Relaxed surfaces of CsSbS2 (P21/c)

Miller indices refer to the conventional cell with roughly a = 7.8 Å, b = 9.9 Å, c = 7.1 Å, beta = 101.6°. A slab's termination, or an adsorbate's site, needn't be the most stable one. Unless it was free, the lattice is the bulk crystal's, which may come from another functional.

A (100) slab (8 Cs, 16 S and 8 Sb atoms), relaxed in r2SCAN:
32
Lattice="7.1125 0 0 0 9.8961 0 0 0 30.1631" pbc="T T F"
Sb 3.79 6.392 8.161
Sb 0.233 8.452 8.161
S 0.239 0.685 9.09
S 3.795 4.263 9.09
S 2.007 7.414 9.602
S 5.563 7.43 9.602
Cs 3.789 0.791 9.953
Cs 0.233 4.157 9.953
Cs 3.813 5.684 12.44
Cs 0.257 9.16 12.44
S 5.593 2.441 12.676
S 2.036 2.507 12.676
S 0.173 5.604 13.559
S 3.729 9.24 13.559
Sb 3.873 1.607 14.25
Sb 0.316 3.341 14.25
Sb 2.183 6.555 15.914
Sb 5.74 8.289 15.914
S 5.883 0.656 16.604
S 2.327 4.292 16.604
S 0.463 7.389 17.487
S 4.02 7.455 17.487
Cs 2.243 0.736 17.723
Cs 5.799 4.212 17.723
Cs 2.267 5.739 20.211
Cs 5.823 9.105 20.211
S 0.493 2.482 20.561
S 4.049 2.466 20.561
S 5.817 5.633 21.074
S 2.261 9.211 21.074
Sb 2.266 1.444 22.003
Sb 5.822 3.504 22.003

A (100) slab (8 Cs, 16 S and 8 Sb atoms), relaxed in r2SCAN:
32
Lattice="7.1125 0 0 0 9.8961 0 0 0 29.3856" pbc="T T F"
S 3.522 2.483 8.341
S 7.078 2.465 8.341
Cs 5.313 5.569 8.373
Cs 1.757 9.275 8.373
S 1.696 5.65 9.254
S 5.252 9.194 9.254
Sb 5.349 1.588 9.892
Sb 1.793 3.361 9.892
Sb 3.672 6.594 11.692
Sb 0.116 8.25 11.692
S 0.358 0.63 12.274
S 3.914 4.318 12.274
S 1.938 7.347 13.287
S 5.495 7.497 13.287
Cs 3.782 0.752 13.466
Cs 0.226 4.196 13.466
Cs 3.812 5.701 15.92
Cs 0.255 9.144 15.92
S 5.655 2.399 16.098
S 2.099 2.549 16.098
S 0.123 5.578 17.112
S 3.679 9.266 17.112
Sb 3.921 1.646 17.694
Sb 0.365 3.302 17.694
Sb 2.244 6.536 19.494
Sb 5.801 8.309 19.494
S 5.898 0.702 20.131
S 2.341 4.246 20.131
Cs 2.281 0.621 21.013
Cs 5.837 4.327 21.013
S 0.515 7.413 21.045
S 4.072 7.431 21.045

A (110) slab (8 Cs, 16 S and 8 Sb atoms), relaxed in r2SCAN:
32
Lattice="7.1125 0 0 -1.5376 12.5233 0 0 0 27.5306" pbc="T T F"
Cs 3.938 9.949 8.452
S 0.192 3.936 8.636
S 0.162 10.74 9.333
Sb 0.081 1.729 9.357
Cs 3.758 4.549 9.397
Sb 3.67 0.194 10.315
S 2.089 7.638 10.29
S 5.627 7.589 10.374
S 1.947 1.791 11.08
Sb 0.386 9.207 11.149
S 5.489 1.917 11.15
Cs 0.24 4.931 12.094
Sb 3.896 7.856 12.129
S 2.416 11.325 12.21
S 3.723 5.634 12.941
Cs -1.315 12.018 13.255
Cs 3.815 2.092 14.276
S 5.889 8.476 14.589
S 0.083 2.785 15.321
Sb 5.717 6.254 15.401
Cs 2.259 9.179 15.437
Sb 2.113 4.903 16.381
S 4.123 12.193 16.381
S 0.552 12.319 16.451
Sb 0.367 1.393 17.215
S 0.411 6.472 17.241
S 3.985 6.521 17.156
Cs 5.854 9.561 18.133
S 2.338 3.37 18.198
Sb 2.418 12.381 18.174
S 2.308 10.174 18.894
Cs 5.674 4.161 19.078

A (10-2) slab (12 Cs, 24 S and 12 Sb atoms), relaxed in r2SCAN:
48
Lattice="9.8961 0 0 0 15.8715 0 0 0 25.9901" pbc="T T F"
S 2.36 0.703 8.316
S 2.588 8.639 8.316
Sb 6.165 3.191 8.963
S 4.196 4.451 9.038
Sb 8.679 11.127 8.963
S 0.752 12.387 9.038
Cs 0.958 5.58 9.187
Cs 3.99 13.516 9.187
Cs 5.564 7.568 9.871
Cs 9.28 15.504 9.871
Sb 3.016 1.722 10.278
Sb 1.932 9.657 10.278
S 5.552 1.264 10.424
S 9.292 9.2 10.424
S 7.497 4.577 10.598
S 7.347 12.513 10.598
S 2.415 7.605 11.802
S 2.533 15.54 11.802
Sb 8.379 2.773 12.155
Sb 6.465 10.708 12.155
S 0.672 3.636 12.392
S 4.276 11.571 12.392
Cs 4.203 4.489 12.694
Cs 0.745 12.424 12.694
Cs 9.151 6.86 13.296
Cs 5.693 14.796 13.296
S 5.621 7.713 13.598
S 9.224 15.649 13.598
Sb 1.517 0.64 13.836
Sb 3.431 8.576 13.836
S 7.363 3.744 14.188
S 7.481 11.68 14.188
S 2.549 6.772 15.392
S 2.399 14.707 15.392
S 4.344 2.149 15.566
S 0.604 10.085 15.566
Sb 6.88 1.691 15.713
Sb 7.964 9.627 15.713
Cs 0.616 3.781 16.119
Cs 4.332 11.716 16.119
Cs 5.906 5.768 16.803
Cs 8.939 13.704 16.803
Sb 3.731 0.222 17.027
S 9.144 6.897 16.952
Sb 1.217 8.157 17.027
S 5.7 14.833 16.952
S 7.536 2.709 17.674
S 7.308 10.645 17.674

A (102) slab (16 Cs, 32 S and 16 Sb atoms), relaxed in r2SCAN:
64
Lattice="9.8961 0 0 0 18.4227 0 0 0 28.7159" pbc="T T F"
S 4.679 8.895 8.25
S 0.269 18.107 8.25
Cs 5.383 5.336 9.182
Cs 9.461 14.547 9.182
Sb 8.133 0.001 9.408
Sb 6.711 9.213 9.408
S 7.866 2.453 9.528
S 6.978 11.664 9.528
S 2.493 6.754 10.534
S 2.456 15.965 10.534
Sb 3.281 8.954 10.669
Sb 1.667 18.166 10.669
Cs 0.978 3.655 10.914
Cs 3.97 12.867 10.914
S 4.443 2.534 11.186
S 0.505 11.745 11.186
S 5.63 8.732 11.61
S 9.215 17.943 11.61
Sb 6.728 2.403 11.855
Sb 8.116 11.614 11.855
S 7.309 4.758 12.233
S 7.535 13.969 12.233
Cs 9.339 7.852 12.282
Cs 5.505 17.063 12.282
S 2.585 9.045 13.401
S 2.363 18.257 13.401
Cs 4.153 5.852 13.601
Cs 0.795 15.063 13.601
Sb 3.294 2.002 13.982
Sb 1.654 11.214 13.982
S 0.576 5.032 14.084
S 4.372 14.244 14.084
S 5.524 1.489 14.632
S 9.32 10.701 14.632
Sb 8.242 4.519 14.734
Sb 6.602 13.731 14.734
Cs 9.101 0.67 15.115
Cs 5.743 9.881 15.115
S 7.311 6.688 15.315
S 7.533 15.899 15.315
Cs 0.557 7.881 16.434
Cs 4.391 17.092 16.434
S 2.361 1.764 16.483
S 2.587 10.975 16.483
Sb 1.78 4.119 16.861
Sb 3.168 13.33 16.861
S 4.266 7.001 17.106
S 0.682 16.212 17.106
S 9.391 3.988 17.53
S 5.453 13.199 17.53
Cs 5.926 2.866 17.802
Cs 8.918 12.078 17.802
Sb 6.615 6.779 18.047
Sb 8.229 15.99 18.047
S 7.404 8.979 18.182
S 7.441 18.19 18.182
S 2.918 4.069 19.187
S 2.03 13.28 19.187
Sb 3.185 6.52 19.308
Sb 1.763 15.732 19.308
Cs 0.435 1.186 19.534
Cs 4.513 10.397 19.534
S 5.217 6.837 20.465
S 9.627 16.049 20.465
